Relaxed point defects in NiSb2 (Pnnm)

Each is one defect in a periodic cell, named by the atoms that it adds and removes. Nearby atoms may have rearranged, and its site needn't be the most stable one. Unless it was free, the lattice is the bulk crystal's, which may come from another functional.

One Ni vacancy (Ni15Sb32), relaxed in r2SCAN:
47
Lattice="10.3282 0 0 -5.1641 6.3104 -7.7821 5.1641 6.3104 7.7821" pbc="T T T"
Sb -3.748 5.352 -5.852
Sb 3.748 7.269 -5.852
Sb 1.477 5.454 -5.844
Sb -1.477 7.167 -5.844
Sb -1.151 4.048 -3.903
Sb 4.018 4.039 -3.882
Ni 0 6.31 -3.898
Ni 5.164 6.31 -3.919
Sb 1.151 8.573 -3.903
Sb 6.31 8.581 -3.882
Ni 7.727 3.183 -1.955
Sb 6.609 5.452 -1.964
Sb 3.719 7.169 -1.964
Ni 2.601 9.437 -1.955
Ni 2.565 3.143 -1.941
Sb 1.429 5.409 -1.945
Sb 8.899 7.212 -1.945
Ni 7.763 9.478 -1.941
Ni 5.164 0 0
Sb 1.07 2.186 0
Sb 6.289 2.288 0
Sb 3.992 4.027 0
Sb 9.182 4.051 0
Ni 0 6.31 0
Ni 5.164 6.31 0
Sb 1.146 8.569 0
Sb 6.336 8.594 0
Sb 4.04 10.333 0
Sb 9.259 10.435 0
Ni 2.565 3.143 1.941
Sb 1.429 5.409 1.945
Sb 8.899 7.212 1.945
Ni 7.763 9.478 1.941
Ni 7.727 3.183 1.955
Sb 6.609 5.452 1.964
Sb 3.719 7.169 1.964
Ni 2.601 9.437 1.955
Sb 4.018 4.039 3.882
Sb 9.177 4.048 3.903
Ni 5.164 6.31 3.919
Ni 10.328 6.31 3.898
Sb 6.31 8.581 3.882
Sb 11.479 8.573 3.903
Sb 11.805 5.454 5.844
Sb 8.852 7.167 5.844
Sb 6.58 5.352 5.852
Sb 14.076 7.269 5.852

One Sb vacancy (Ni16Sb31), relaxed in r2SCAN:
47
Lattice="10.3282 0 0 -5.1641 6.3104 -7.7821 5.1641 6.3104 7.7821" pbc="T T T"
Sb -3.75 5.439 -5.875
Sb -1.483 7.23 -5.876
Sb 3.78 7.242 -5.901
Sb 1.469 5.464 -5.841
Sb 4.051 4.073 -3.952
Sb -1.148 4.048 -3.921
Ni -0.021 6.321 -3.923
Ni 5.176 6.331 -3.903
Sb 1.134 8.583 -3.897
Sb 6.305 8.597 -3.941
Ni 2.663 3.215 -2.033
Ni 7.74 3.17 -1.955
Sb 1.419 5.394 -1.968
Sb 3.699 7.176 -1.958
Sb 8.883 7.177 -1.951
Ni 7.724 9.454 -1.953
Sb 6.611 5.425 -1.925
Ni 2.576 9.463 -1.933
Ni 5.175 0.012 0
Sb 6.295 2.302 0
Sb 9.251 3.943 0
Sb 3.953 4.002 0
Ni 5.134 6.286 0
Ni 10.313 6.277 0
Sb 1.139 8.546 0
Sb 6.275 8.573 0
Sb 9.161 10.279 0
Sb 4.024 10.363 0
Ni 10.245 12.502 0
Sb 6.611 5.425 1.925
Ni 2.576 9.463 1.933
Ni 2.663 3.215 2.033
Ni 7.74 3.17 1.955
Sb 1.419 5.394 1.968
Sb 3.699 7.176 1.958
Sb 8.883 7.177 1.951
Ni 7.724 9.454 1.953
Sb 9.18 4.048 3.921
Ni 5.176 6.331 3.903
Ni 10.308 6.321 3.923
Sb 6.305 8.597 3.941
Sb 11.462 8.583 3.897
Sb 4.051 4.073 3.952
Sb 11.798 5.464 5.841
Sb 6.579 5.439 5.875
Sb 8.845 7.23 5.876
Sb 14.108 7.242 5.901
